Relaxed structures from a DFT study of these cases:
- HfCl4 adsorbed on a full inhibitor layer of 1-hexyne (bound by BuCCH → C6H9* + ½ H2; 6.1 per nm²) on bare Cu(111)
- HfCl4 adsorbed on a full inhibitor layer of 1-hexyne (bound by BuCCH → C6H9* + ½ H2; 6.1 per nm²), less one molecule per cell, on bare Cu(111)

They can include metastable forms and reference structures, such as a clean host or a free molecule. Learned potentials proposed many of the starting structures, and made any amorphous part.

A slab (C54Cl4Cu108H81Hf), relaxed in r2SCAN+rVV10 with the first 54 atoms held:
248
Lattice="13.0813 0 0 -6.5407 11.3288 0 0 0 32.5" pbc="T T F"
Cu 2.907 0 6
Cu 7.267 0 6
Cu 11.628 0 6
Cu 0.727 1.259 6
Cu 5.087 1.259 6
Cu 9.448 1.259 6
Cu -1.454 2.518 6
Cu 2.907 2.518 6
Cu 7.267 2.518 6
Cu 0.727 3.776 6
Cu 5.087 3.776 6
Cu 9.448 3.776 6
Cu -1.454 5.035 6
Cu 2.907 5.035 6
Cu 7.267 5.035 6
Cu -3.634 6.294 6
Cu 0.727 6.294 6
Cu 5.087 6.294 6
Cu -1.454 7.553 6
Cu 2.907 7.553 6
Cu 7.267 7.553 6
Cu -3.634 8.811 6
Cu 0.727 8.811 6
Cu 5.087 8.811 6
Cu -5.814 10.07 6
Cu -1.453 10.07 6
Cu 2.907 10.07 6
Cu 1.454 0 8.056
Cu 5.814 0 8.056
Cu 10.174 0 8.056
Cu -0.727 1.259 8.056
Cu 3.634 1.259 8.056
Cu 7.994 1.259 8.056
Cu 1.454 2.518 8.056
Cu 5.814 2.518 8.056
Cu 10.174 2.518 8.056
Cu -0.727 3.776 8.056
Cu 3.634 3.776 8.056
Cu 7.994 3.776 8.056
Cu -2.907 5.035 8.056
Cu 1.454 5.035 8.056
Cu 5.814 5.035 8.056
Cu -0.727 6.294 8.056
Cu 3.634 6.294 8.056
Cu 7.994 6.294 8.056
Cu -2.907 7.553 8.056
Cu 1.454 7.553 8.056
Cu 5.814 7.553 8.056
Cu -5.087 8.811 8.056
Cu -0.727 8.811 8.056
Cu 3.634 8.811 8.056
Cu -2.907 10.07 8.056
Cu 1.454 10.07 8.056
Cu 5.814 10.07 8.056
Cu 6.531 1.237 10.082
Cu 2.182 1.273 10.116
Cu 10.872 1.263 10.102
Cu -0.001 2.513 10.11
Cu 4.338 2.471 10.106
Cu 8.733 2.494 10.115
Cu 6.529 3.734 10.095
Cu 2.179 3.757 10.128
Cu 10.891 3.771 10.132
Cu 0.003 5.034 10.07
Cu 4.353 5.02 10.064
Cu 8.717 5.003 10.078
Cu -2.163 6.287 10.09
Cu 2.184 6.294 10.119
Cu 6.537 6.293 10.072
Cu 8.715 7.538 10.111
Cu -0.014 7.551 10.129
Cu 4.346 7.561 10.123
Cu -2.209 8.819 10.116
Cu 2.167 8.823 10.078
Cu 6.545 8.804 10.075
Cu -4.362 10.047 10.146
Cu -0.021 10.042 10.107
Cu 4.356 10.07 10.116
Cu -2.201 11.296 10.127
Cu 6.534 11.323 10.109
Cu 8.724 0.01 10.174
Cu 7.239 4.989 12.04
Cu 11.598 0.019 12.144
Cu 5.071 1.244 12.124
Cu 0.72 1.287 12.15
Cu -1.44 2.531 12.134
Cu 7.274 2.465 12.136
Cu 5.115 3.715 12.085
Cu 0.721 3.787 12.143
Cu -1.4 5.032 12.144
Cu 2.901 5.108 12.143
Cu 5.063 6.302 12.068
Cu 9.452 6.259 12.063
Cu 7.257 7.498 12.145
Cu 0.732 11.267 12.136
Cu 2.876 0.001 12.161
Cu 9.412 3.721 12.178
Cu 0.724 6.321 12.153
Cu -1.471 7.563 12.151
Cu 2.929 7.584 12.188
Cu 0.735 8.772 12.167
Cu 5.142 8.821 12.157
Cu -5.841 10.125 12.173
Cu 2.924 10.084 12.163
Cu 2.926 2.557 12.344
Cu -1.496 9.987 12.292
Cu -3.745 8.762 12.351
Cu 9.424 1.255 12.494
C 3.812 3.933 13.544
C -0.66 11.318 13.516
C 2.101 1.018 13.618
C 11.264 1.198 13.632
C 0.229 4.949 13.6
C 2.223 8.734 13.591
C -2.274 8.455 13.655
C 8.378 2.4 13.794
C 7.675 8.728 13.798
C 6.424 9.164 13.778
Cl 10.022 5.172 14.086
Cl 6.693 5.761 14.113
C 5.507 0.745 14.43
C 3.709 4.83 14.403
C 2.174 9.53 14.546
C 0.222 5.62 14.644
H 4.649 10.039 14.604
C 1.935 1.642 14.678
C 11.39 1.859 14.675
C 8.106 2.809 14.932
C -2.486 8.598 14.929
C 5.52 9.477 14.935
Hf 8.806 7.156 14.985
H 4.137 6.727 15.129
H 5.157 8.509 15.301
H 5.084 2.51 15.453
C 3.639 5.809 15.466
C 5.062 1.426 15.618
H 2.59 6.086 15.603
H -0.839 9.678 15.603
H 1.332 11.129 15.566
H 4.003 1.173 15.743
H 1.153 3.257 15.717
C 2.124 10.384 15.712
H 10.695 3.456 15.793
H 0.821 7.237 15.809
H -2.395 10.449 15.822
H 3.057 10.962 15.765
H 6.243 11.278 15.837
C 1.889 2.459 15.869
C 11.423 2.64 15.889
H 2.849 2.988 15.925
H 7.927 4.606 15.905
C 0.122 6.392 15.865
H -0.886 6.819 15.906
C -1.863 9.499 15.948
H -0.686 3.133 15.965
C 7.697 3.557 16.113
C 6.216 10.213 16.083
H 6.604 3.53 16.176
H 7.255 9.891 16.156
H 5.329 5.265 16.687
Cl 7.161 7.366 16.741
H 6.847 1.408 16.81
C 4.246 5.359 16.802
C 5.829 1.037 16.885
H -0.635 11.284 16.94
Cl -3.08 6.173 16.976
H 0.936 9.104 16.974
C 1.911 9.598 17.016
H 10.092 1.516 17.139
H 3.859 4.372 17.067
H 1.372 5.134 17.095
C 0.372 5.575 17.145
H 2.66 8.802 17.074
H 2.256 0.806 17.205
H 11.735 0.946 17.175
H 0.611 1.363 17.212
C 1.641 1.712 17.185
C 11.132 1.846 17.167
H -0.34 4.748 17.172
H 5.239 8.879 17.422
C -1.87 9.119 17.423
C 5.493 9.937 17.399
H 4.542 10.469 17.418
C 8.285 3.309 17.506
H 9.333 3.588 17.477
H -1.628 8.067 17.528
H 4.284 7.334 17.611
H -4.001 8.939 17.616
H 8.232 2.259 17.805
C 3.926 6.347 17.913
H -1.064 9.666 17.925
H 2.84 6.436 18.012
H 4.116 1.167 18.138
C 5.135 1.561 18.131
H 5.04 2.649 18.054
H 7.554 5.214 18.119
H -3.362 10.484 18.142
C -3.17 9.404 18.153
H 1.226 11.246 18.21
H 2.943 2.999 18.305
H 0.816 7.313 18.33
C 1.988 10.467 18.263
H 2.947 10.99 18.289
C 1.937 2.584 18.399
C 11.411 2.627 18.446
H 1.269 3.443 18.391
H -2.095 3.634 18.388
C 0.229 6.395 18.422
H -0.592 2.77 18.539
C 7.579 4.199 18.522
H -0.813 6.701 18.525
H 6.537 3.884 18.626
C 6.302 10.244 18.648
H 7.214 9.646 18.658
H -6.487 11.292 18.706
H 5.63 6.037 19.21
C 4.542 5.979 19.254
C 5.804 1.195 19.447
H 6.825 1.577 19.505
H 4.272 4.96 19.549
H 5.843 0.111 19.581
H 9.807 1.764 19.62
H -3.049 7.803 19.595
C -3.146 8.891 19.585
H 2.562 8.874 19.619
H 0.829 9.208 19.605
C 1.817 9.673 19.551
H 5.736 10.007 19.553
C 1.82 1.864 19.735
C 10.888 1.909 19.683
H 1.688 5.338 19.653
C 0.642 5.654 19.688
H 11.345 0.923 19.789
H 2.434 0.959 19.759
H 9.276 4.58 19.81
H 0.029 4.763 19.844
H 0.791 1.563 19.944
C 8.243 4.234 19.89
H 4.2 6.652 20.043
H -4.059 9.15 20.125
H -2.301 9.312 20.139
H 5.249 1.612 20.291
H 8.253 3.253 20.37
H 1.931 10.314 20.427
H 2.144 2.51 20.553
H 11.093 2.477 20.593
H 7.716 4.921 20.557
H 0.519 6.295 20.564

A slab (C48Cl4Cu108H72Hf), relaxed in r2SCAN+rVV10 with the first 54 atoms held:
233
Lattice="13.0813 0 0 -6.5407 11.3288 0 0 0 30" pbc="T T F"
Cu 2.907 0 6
Cu 7.267 0 6
Cu 11.628 0 6
Cu 0.727 1.259 6
Cu 5.087 1.259 6
Cu 9.448 1.259 6
Cu -1.454 2.518 6
Cu 2.907 2.518 6
Cu 7.267 2.518 6
Cu 0.727 3.776 6
Cu 5.087 3.776 6
Cu 9.448 3.776 6
Cu -1.454 5.035 6
Cu 2.907 5.035 6
Cu 7.267 5.035 6
Cu -3.634 6.294 6
Cu 0.727 6.294 6
Cu 5.087 6.294 6
Cu -1.454 7.553 6
Cu 2.907 7.553 6
Cu 7.267 7.553 6
Cu -3.634 8.811 6
Cu 0.727 8.811 6
Cu 5.087 8.811 6
Cu -5.814 10.07 6
Cu -1.453 10.07 6
Cu 2.907 10.07 6
Cu 1.454 0 8.056
Cu 5.814 0 8.056
Cu 10.174 0 8.056
Cu -0.727 1.259 8.056
Cu 3.634 1.259 8.056
Cu 7.994 1.259 8.056
Cu 1.454 2.518 8.056
Cu 5.814 2.518 8.056
Cu 10.174 2.518 8.056
Cu -0.727 3.776 8.056
Cu 3.634 3.776 8.056
Cu 7.994 3.776 8.056
Cu -2.907 5.035 8.056
Cu 1.454 5.035 8.056
Cu 5.814 5.035 8.056
Cu -0.727 6.294 8.056
Cu 3.634 6.294 8.056
Cu 7.994 6.294 8.056
Cu -2.907 7.553 8.056
Cu 1.454 7.553 8.056
Cu 5.814 7.553 8.056
Cu -5.087 8.811 8.056
Cu -0.727 8.811 8.056
Cu 3.634 8.811 8.056
Cu -2.907 10.07 8.056
Cu 1.454 10.07 8.056
Cu 5.814 10.07 8.056
Cu 2.18 1.253 10.073
Cu 6.537 1.251 10.072
Cu 10.895 1.251 10.053
Cu 0.007 2.503 10.114
Cu 4.353 2.501 10.129
Cu 8.7 2.522 10.1
Cu 2.17 3.767 10.134
Cu 6.526 3.764 10.13
Cu 10.881 3.78 10.112
Cu -0.006 5.023 10.073
Cu 4.355 5.029 10.069
Cu 8.717 5.033 10.075
Cu -2.184 6.283 10.135
Cu 2.171 6.278 10.137
Cu 6.537 6.28 10.124
Cu -0.01 7.54 10.139
Cu 4.347 7.541 10.133
Cu 8.712 7.541 10.129
Cu -2.182 8.801 10.072
Cu 2.173 8.8 10.072
Cu 6.535 8.806 10.071
Cu 4.351 10.042 10.111
Cu -4.363 10.051 10.13
Cu -0.002 10.051 10.137
Cu -6.526 11.315 10.101
Cu -2.188 11.317 10.126
Cu 2.161 11.307 10.112
Cu 11.621 0.033 12.071
Cu 9.476 1.269 12.074
Cu 11.607 2.487 12.099
Cu 5.096 6.314 12.149
Cu 2.889 0.009 12.155
Cu 7.268 0.009 12.175
Cu 5.106 1.249 12.169
Cu 0.699 1.253 12.193
Cu 2.913 2.53 12.159
Cu 7.282 2.524 12.16
Cu 9.445 3.747 12.188
Cu 0.696 3.762 12.17
Cu 5.072 3.783 12.163
Cu -1.467 5.001 12.171
Cu 2.918 5.027 12.173
Cu 7.279 5.02 12.16
Cu -3.632 6.306 12.159
Cu 0.714 6.278 12.166
Cu -1.465 7.562 12.19
Cu 2.881 7.559 12.176
Cu 7.252 7.564 12.163
Cu -3.616 8.806 12.17
Cu 0.754 8.797 12.186
Cu 5.096 8.816 12.172
Cu -5.812 10.093 12.159
Cu -1.44 10.083 12.155
Cu 2.937 10.122 12.16
C 2.126 1.228 13.573
C 6.509 1.219 13.599
C -0.167 5.019 13.601
C 4.33 5.022 13.58
C 8.669 4.998 13.574
C -2.182 8.788 13.598
C 2.203 8.794 13.597
C 6.527 8.77 13.586
C 2.639 1.859 14.516
C 9.131 5.656 14.525
C 2.604 9.499 14.543
H 9.692 0.841 14.612
C 6.91 1.847 14.595
C 0.46 5.3 14.634
C 4.813 5.63 14.554
C 6.914 9.445 14.557
C -1.901 9.462 14.604
H 4.658 11.282 14.632
C 10.344 0.239 15.259
H -0.663 2.092 15.37
H 10.901 2.966 15.368
H 2.274 5.833 15.445
H 3.048 3.595 15.584
H 6.412 6.408 15.635
H -2.376 6.461 15.618
C 3.152 2.51 15.701
H 8.452 2.714 15.692
C -3.464 6.332 15.707
C 5.322 6.297 15.733
H 4.929 7.324 15.749
H -3.878 7.35 15.725
C -5.758 10.186 15.729
H -4.667 10.315 15.701
C 3.045 10.298 15.67
H -6.165 11.205 15.668
H -2.063 11.222 15.692
H 4.236 2.333 15.767
C 7.367 2.557 15.769
H 6.935 3.568 15.754
C 1.245 5.658 15.792
H 0.566 7.706 15.807
C -1.597 10.231 15.793
H -0.515 10.424 15.823
C 11.546 2.332 15.987
H 3.683 9.688 16.327
H 2.174 10.581 16.276
C 10.817 1.071 16.438
H 1.286 4.816 16.497
C 0.755 6.909 16.534
H -1.196 2.928 16.84
H 1.371 2.185 16.872
C 2.452 2.032 16.978
H 5.408 4.575 17.037
H 9.741 4.601 16.985
H 8.188 5.413 17.034
C 4.967 5.578 17.041
C 9.269 5.589 17.002
H -0.198 6.683 17.027
H 2.706 7.629 17.024
H -3.119 9.336 17.036
H 5.81 9.37 17.029
C 6.895 9.527 17.045
H 11.472 0.463 17.075
H 7.464 0.851 17.086
H 2.595 0.951 17.076
H 9.958 1.337 17.067
C 7.03 1.857 17.091
H 3.885 5.431 17.082
H 7.344 8.529 17.112
C -2.049 9.563 17.099
H 5.946 1.717 17.163
H -1.54 8.6 17.2
C 1.786 7.363 17.558
H 1.021 9.376 17.762
H 0.296 0.025 18.176
H 4.245 0.052 18.224
C 2.949 2.737 18.231
H 8.619 2.761 18.219
H 2.722 3.806 18.159
C -3.379 6.348 18.247
H -2.296 6.517 18.21
H 2.044 6.523 18.215
H 6.503 6.498 18.236
H -3.838 7.344 18.248
C 7.535 2.624 18.304
H 4.043 2.668 18.288
H 7.107 3.632 18.298
C 5.418 6.343 18.276
H 4.973 7.345 18.258
C -5.808 10.352 18.265
C -1.776 10.42 18.327
H -4.723 10.501 18.275
C 1.315 8.538 18.399
H -0.71 10.664 18.372
H 0.447 8.265 19.003
H 2.097 8.891 19.077
H 1.24 2.187 19.433
C 2.333 2.173 19.502
H 9.778 4.616 19.543
C 9.344 5.622 19.534
C 7.208 1.931 19.618
H 5.481 4.642 19.628
H 8.263 5.498 19.638
C 5.042 5.642 19.575
H -3.27 9.531 19.635
H 5.742 9.596 19.6
C -2.198 9.743 19.625
C 6.829 9.712 19.572
H 7.659 0.935 19.657
H 2.624 1.131 19.664
H 6.128 1.808 19.742
H 3.958 5.528 19.658
H 7.269 8.718 19.695
H -1.68 8.79 19.756
Cl 11.202 1.817 19.888
Cl -0.03 5.115 20.063
H 2.628 2.745 20.383
H -3.375 6.157 20.414
H 5.386 6.204 20.446
H 7.121 10.317 20.434
H 7.583 2.498 20.473
H -1.974 10.366 20.493
Hf -0.979 3.404 21.308
Cl 0.597 2.416 22.67
Cl 10.459 4.211 22.708

A slab (C48Cl4Cu108H72Hf), relaxed in r2SCAN+rVV10 with the first 54 atoms held:
233
Lattice="13.0813 0 0 -6.5407 11.3288 0 0 0 30" pbc="T T F"
Cu 2.907 0 6
Cu 7.267 0 6
Cu 11.628 0 6
Cu 0.727 1.259 6
Cu 5.087 1.259 6
Cu 9.448 1.259 6
Cu -1.454 2.518 6
Cu 2.907 2.518 6
Cu 7.267 2.518 6
Cu 0.727 3.776 6
Cu 5.087 3.776 6
Cu 9.448 3.776 6
Cu -1.454 5.035 6
Cu 2.907 5.035 6
Cu 7.267 5.035 6
Cu -3.634 6.294 6
Cu 0.727 6.294 6
Cu 5.087 6.294 6
Cu -1.454 7.553 6
Cu 2.907 7.553 6
Cu 7.267 7.553 6
Cu -3.634 8.811 6
Cu 0.727 8.811 6
Cu 5.087 8.811 6
Cu -5.814 10.07 6
Cu -1.453 10.07 6
Cu 2.907 10.07 6
Cu 1.454 0 8.056
Cu 5.814 0 8.056
Cu 10.174 0 8.056
Cu -0.727 1.259 8.056
Cu 3.634 1.259 8.056
Cu 7.994 1.259 8.056
Cu 1.454 2.518 8.056
Cu 5.814 2.518 8.056
Cu 10.174 2.518 8.056
Cu -0.727 3.776 8.056
Cu 3.634 3.776 8.056
Cu 7.994 3.776 8.056
Cu -2.907 5.035 8.056
Cu 1.454 5.035 8.056
Cu 5.814 5.035 8.056
Cu -0.727 6.294 8.056
Cu 3.634 6.294 8.056
Cu 7.994 6.294 8.056
Cu -2.907 7.553 8.056
Cu 1.454 7.553 8.056
Cu 5.814 7.553 8.056
Cu -5.087 8.811 8.056
Cu -0.727 8.811 8.056
Cu 3.634 8.811 8.056
Cu -2.907 10.07 8.056
Cu 1.454 10.07 8.056
Cu 5.814 10.07 8.056
Cu 0.01 0.006 10.127
Cu 2.175 1.242 10.124
Cu 6.543 1.243 10.068
Cu 10.897 1.248 10.057
Cu -0.009 2.515 10.072
Cu 4.353 2.5 10.146
Cu 8.706 2.517 10.096
Cu 2.176 3.767 10.114
Cu 6.536 3.763 10.121
Cu 10.889 3.787 10.129
Cu -0.005 5.012 10.125
Cu 4.354 5.019 10.065
Cu 8.718 5.035 10.082
Cu -2.201 6.284 10.094
Cu 2.168 6.274 10.148
Cu 6.54 6.277 10.123
Cu 0.004 7.541 10.099
Cu 4.355 7.537 10.129
Cu -2.188 8.798 10.106
Cu 2.178 8.792 10.07
Cu 6.536 8.808 10.076
Cu -0.007 10.041 10.146
Cu 4.353 10.035 10.111
Cu -4.388 10.066 10.091
Cu -2.185 11.321 10.1
Cu 2.167 11.302 10.104
Cu 8.716 7.557 10.152
Cu 11.587 0.025 12.09
Cu 9.471 1.252 12.082
Cu 7.291 2.524 12.146
Cu 11.574 2.496 12.095
Cu 5.091 6.276 12.149
Cu -1.469 7.567 12.114
Cu 5.113 1.243 12.154
Cu 0.648 1.263 12.193
Cu 2.968 2.477 12.175
Cu 0.7 3.731 12.174
Cu 9.443 3.742 12.191
Cu 5.096 3.791 12.169
Cu -1.475 4.989 12.179
Cu 2.914 5.026 12.163
Cu 7.29 5.021 12.165
Cu 0.764 6.238 12.187
Cu -3.649 6.354 12.166
Cu 2.903 7.552 12.173
Cu 7.221 7.561 12.174
Cu -3.675 8.832 12.171
Cu 0.765 8.793 12.179
Cu 5.084 8.795 12.187
Cu -1.388 10.038 12.164
Cu 2.935 10.094 12.159
Cu 7.218 10.131 12.163
Cu -3.657 11.322 12.154
Cu 0.747 11.323 12.159
C -0.83 6.482 13.529
C -2.939 10.136 13.543
C 6.563 1.19 13.557
C 1.423 2.524 13.56
C 4.429 4.976 13.59
C 8.778 4.963 13.561
C 2.194 8.767 13.597
C 6.539 8.76 13.6
C 2.347 2.322 14.38
C -0.168 5.823 14.357
C 9.036 5.832 14.421
C -2.035 9.925 14.381
C 6.885 1.934 14.501
C 6.903 9.542 14.5
C 4.269 5.396 14.746
C 2.531 9.293 14.67
H 4.436 11.189 14.844
H 9.415 0.63 14.99
H 3.701 1.151 15.446
H 4.073 2.862 15.398
H 1.479 5.007 15.355
H -2.786 7.143 15.425
H -0.668 8.734 15.407
H -0.302 10.448 15.394
H 0.289 0.021 15.534
C 10.144 0.022 15.541
C 3.243 2.149 15.506
C 0.42 5.222 15.54
C -1.128 9.729 15.493
H -4.686 10.567 15.513
H 8.27 3.053 15.572
C -3.751 6.642 15.584
C -5.763 10.369 15.614
C 7.236 2.696 15.674
H 6.618 3.605 15.706
H -0.056 4.252 15.728
H 8.581 7.442 15.661
H -0.915 1.935 15.775
H 10.61 2.736 15.858
C 2.967 9.987 15.863
H 3.43 6.793 16.039
C 4.102 5.922 16.082
H 5.923 7.056 16.081
C 11.294 2.09 16.418
H 3.695 9.367 16.407
H 0.849 7.047 16.607
H 2.119 10.124 16.55
H 3.596 5.173 16.706
C 5.43 6.332 16.738
C 10.629 0.766 16.775
H 2.02 3.313 16.838
H 10.134 5.027 16.76
H 6.085 5.454 16.78
C 0.26 6.136 16.766
H -0.787 6.451 16.835
H 7.665 0.971 16.883
C 2.536 2.35 16.852
C 9.366 5.802 16.869
H -2.634 9.173 16.939
C -1.813 9.894 16.856
H -2.275 10.886 16.902
H 1.755 1.593 16.962
C 7.075 1.89 16.966
H 8.412 5.276 16.975
H 7.531 8.773 17.047
H 5.949 9.517 17.042
C 7.019 9.738 16.979
H 6.032 1.576 17.066
H 11.331 0.134 17.332
H -1.462 2.629 17.313
H 9.789 0.944 17.457
H 4.254 3.072 17.924
H -0.364 8.742 17.944
H -0.04 10.462 17.927
H 4.022 1.341 18.032
C 3.486 2.296 18.04
H 1.717 5.128 17.971
H -2.49 7.15 18.014
C -0.844 9.723 18.018
H 0.385 0.26 18.067
H 8.566 2.947 18.095
C 0.675 5.453 18.06
C -3.443 6.62 18.123
C 5.257 6.911 18.138
H 4.617 7.8 18.084
C -5.65 10.619 18.149
H -4.575 10.826 18.09
C 7.51 2.671 18.196
H 6.953 3.615 18.24
H 0.085 4.538 18.19
H -4.209 7.398 18.225
H 6.231 7.265 18.489
H 3.67 5.624 18.907
H 5.3 5.041 19.245
C 4.683 5.941 19.163
H 1.156 7.236 19.196
H -2.647 4.979 19.295
C 0.53 6.345 19.285
H 7.829 0.933 19.44
C 2.777 2.464 19.377
H 2.261 3.424 19.435
C 9.671 5.758 19.377
H -0.503 6.676 19.413
C -1.52 9.866 19.375
H 2.029 1.681 19.522
C 7.298 1.89 19.482
H 8.71 5.259 19.533
H -2.307 9.117 19.503
H 6.033 9.745 19.548
C 7.099 9.991 19.493
H -1.986 10.85 19.482
H 6.24 1.656 19.637
H 7.646 9.056 19.645
Cl 2.783 9.66 19.567
H 3.48 2.414 20.212
H 0.826 5.821 20.196
H 4.636 6.402 20.152
H -0.806 9.746 20.193
Cl 11.19 1.533 20.338
H -3.191 6.348 20.269
H -5.743 10.656 20.324
H 7.652 2.437 20.357
Hf 3.602 11.015 21.257
Cl 8.402 0.335 22.62
Cl 5.074 9.817 22.566

A slab (C48Cu108H72), relaxed in r2SCAN+rVV10 with the first 54 atoms held:
228
Lattice="13.0813 0 0 -6.5407 11.3288 0 0 0 27.5" pbc="T T F"
Cu 2.907 0 6
Cu 7.267 0 6
Cu 11.628 0 6
Cu 0.727 1.259 6
Cu 5.087 1.259 6
Cu 9.448 1.259 6
Cu -1.454 2.518 6
Cu 2.907 2.518 6
Cu 7.267 2.518 6
Cu 0.727 3.776 6
Cu 5.087 3.776 6
Cu 9.448 3.776 6
Cu -1.454 5.035 6
Cu 2.907 5.035 6
Cu 7.267 5.035 6
Cu -3.634 6.294 6
Cu 0.727 6.294 6
Cu 5.087 6.294 6
Cu -1.454 7.553 6
Cu 2.907 7.553 6
Cu 7.267 7.553 6
Cu -3.634 8.811 6
Cu 0.727 8.811 6
Cu 5.087 8.811 6
Cu -5.814 10.07 6
Cu -1.453 10.07 6
Cu 2.907 10.07 6
Cu 1.454 0 8.055
Cu 5.814 0 8.055
Cu 10.174 0 8.055
Cu -0.727 1.259 8.055
Cu 3.634 1.259 8.055
Cu 7.994 1.259 8.055
Cu 1.454 2.518 8.055
Cu 5.814 2.518 8.055
Cu 10.174 2.518 8.055
Cu -0.727 3.776 8.055
Cu 3.634 3.776 8.055
Cu 7.994 3.776 8.055
Cu -2.907 5.035 8.055
Cu 1.454 5.035 8.055
Cu 5.814 5.035 8.055
Cu -0.727 6.294 8.055
Cu 3.634 6.294 8.055
Cu 7.994 6.294 8.055
Cu -2.907 7.553 8.055
Cu 1.454 7.553 8.055
Cu 5.814 7.553 8.055
Cu -5.087 8.811 8.055
Cu -0.727 8.811 8.055
Cu 3.634 8.811 8.055
Cu -2.907 10.07 8.055
Cu 1.454 10.07 8.055
Cu 5.814 10.07 8.055
Cu 10.899 1.246 10.063
Cu 2.177 1.254 10.072
Cu 6.538 1.253 10.074
Cu 0.012 2.512 10.113
Cu 4.357 2.51 10.123
Cu 8.714 2.518 10.113
Cu 2.172 3.767 10.129
Cu 6.534 3.759 10.13
Cu 10.888 3.771 10.115
Cu -0.007 5.027 10.073
Cu 4.355 5.032 10.069
Cu 8.718 5.026 10.081
Cu -2.177 6.281 10.13
Cu 2.181 6.29 10.123
Cu 6.544 6.277 10.123
Cu -0.007 7.541 10.123
Cu 4.361 7.545 10.14
Cu 8.719 7.531 10.123
Cu -2.187 8.806 10.07
Cu 2.173 8.806 10.071
Cu 6.537 8.802 10.09
Cu 4.35 10.047 10.108
Cu -4.37 10.057 10.141
Cu -0.004 10.063 10.129
Cu -6.53 11.316 10.105
Cu -2.192 11.316 10.122
Cu 2.162 11.307 10.114
Cu 11.612 0.022 12.102
Cu 5.089 1.25 12.146
Cu 9.486 1.248 12.101
Cu 11.612 2.472 12.104
Cu 2.905 5.029 12.148
Cu 0.726 6.288 12.148
Cu 0.726 8.804 12.148
Cu -1.454 10.071 12.15
Cu 2.896 0.009 12.168
Cu 7.274 0.004 12.181
Cu 0.695 1.258 12.168
Cu 2.907 2.517 12.151
Cu 7.293 2.501 12.162
Cu 9.469 3.729 12.217
Cu 0.708 3.761 12.18
Cu 5.087 3.775 12.165
Cu -1.452 4.995 12.162
Cu 7.286 4.999 12.156
Cu -3.616 6.263 12.157
Cu 5.101 6.294 12.153
Cu -1.462 7.545 12.165
Cu 7.282 7.518 12.159
Cu 2.896 7.559 12.167
Cu -3.639 8.794 12.153
Cu 5.066 8.83 12.183
Cu -5.824 10.098 12.186
Cu 2.918 10.102 12.17
C 2.261 1.139 13.594
C 6.596 1.129 13.596
C 0.091 4.922 13.594
C 4.437 4.903 13.583
C 8.81 4.89 13.61
C 6.662 8.597 13.584
C -2.1 8.683 13.584
C 2.251 8.687 13.589
C 6.128 9.624 14.101
C 4.071 5.595 14.547
C 1.971 1.844 14.574
C 6.277 1.844 14.56
C -0.226 5.619 14.571
C 8.491 5.626 14.559
C -2.368 9.411 14.555
C 1.912 9.386 14.559
H 12.653 0.156 15.087
H 4.589 10.62 15.14
C 5.676 10.485 15.203
H 6.339 3.64 15.613
H 7.02 6.649 15.615
H 4.068 7.368 15.644
H 8.572 7.446 15.568
C 5.922 2.63 15.723
H 4.832 2.763 15.744
H 2.071 3.605 15.686
C 3.671 6.346 15.718
C -0.6 6.381 15.743
H 2.578 6.46 15.717
C 8.101 6.459 15.677
H -1.673 6.611 15.691
H -0.091 7.355 15.714
C -2.689 10.193 15.73
C 1.541 10.15 15.732
H 0.456 10.322 15.719
H -3.763 10.424 15.722
H -2.182 11.166 15.665
H 1.991 11.151 15.673
C 1.616 2.607 15.753
H 0.532 2.782 15.755
H 7.151 9.766 16.602
C 6.062 9.895 16.565
H 5.638 8.887 16.653
H 7.499 1.938 17.021
C 6.405 1.994 17.034
H 5.226 5.591 17.006
C 4.135 5.689 17.024
C 8.449 5.859 17.045
H -2.783 8.491 17.049
H -1.231 9.297 17.047
H 3.039 9.296 17.024
C -2.312 9.479 17.034
C 1.955 9.459 17.036
H 1.615 0.903 17.073
H 6.047 0.96 17.083
H 3.128 1.78 17.053
C 2.04 1.913 17.053
H -0.806 4.693 17.067
H 3.742 4.668 17.071
H 8.007 4.86 17.124
H 0.793 5.411 17.075
C -0.277 5.652 17.054
H 9.534 5.715 17.112
H 1.502 8.463 17.074
H 12.567 0.429 17.643
C 5.603 10.751 17.738
H 4.515 10.878 17.693
H 6.88 6.874 18.107
H 8.399 7.737 18.093
H 6.294 3.79 18.212
H 2.612 6.582 18.249
C 7.965 6.735 18.193
H -0.136 7.435 18.245
H 4.108 7.485 18.201
H -3.806 10.434 18.242
H -2.266 11.261 18.238
H 2.016 11.25 18.222
C 1.609 2.678 18.295
H 0.52 2.808 18.279
H 4.841 2.822 18.252
C 5.935 2.756 18.265
H 2.029 3.69 18.261
C -0.646 6.466 18.285
C 3.703 6.467 18.258
H -1.717 6.694 18.261
C -2.723 10.264 18.271
C 1.563 10.254 18.273
H 0.479 10.42 18.266
C 5.999 10.146 19.079
H 5.565 9.149 19.202
H 7.085 10.033 19.153
H 3.111 1.872 19.641
C 2.025 1.991 19.588
C 6.396 2.118 19.567
H 7.487 2.069 19.616
H 5.23 5.722 19.608
C -0.3 5.759 19.588
C 4.142 5.812 19.56
C 8.306 6.156 19.558
H -2.828 8.588 19.645
H -1.268 9.409 19.638
H 3.053 9.43 19.616
C -2.348 9.568 19.572
C 1.97 9.567 19.57
H 1.583 0.994 19.661
H 6.018 1.096 19.66
H -0.821 4.8 19.664
H 3.727 4.804 19.653
H 7.856 5.168 19.689
H 0.772 5.555 19.654
H 9.387 6.039 19.676
H 1.511 8.578 19.653
H 5.667 10.761 19.917
H 6.048 2.683 20.435
H 3.815 6.389 20.427
H 7.948 6.795 20.369
H -2.653 10.155 20.441
H 1.669 10.15 20.442
H 1.709 2.561 20.464
H -0.579 6.361 20.456
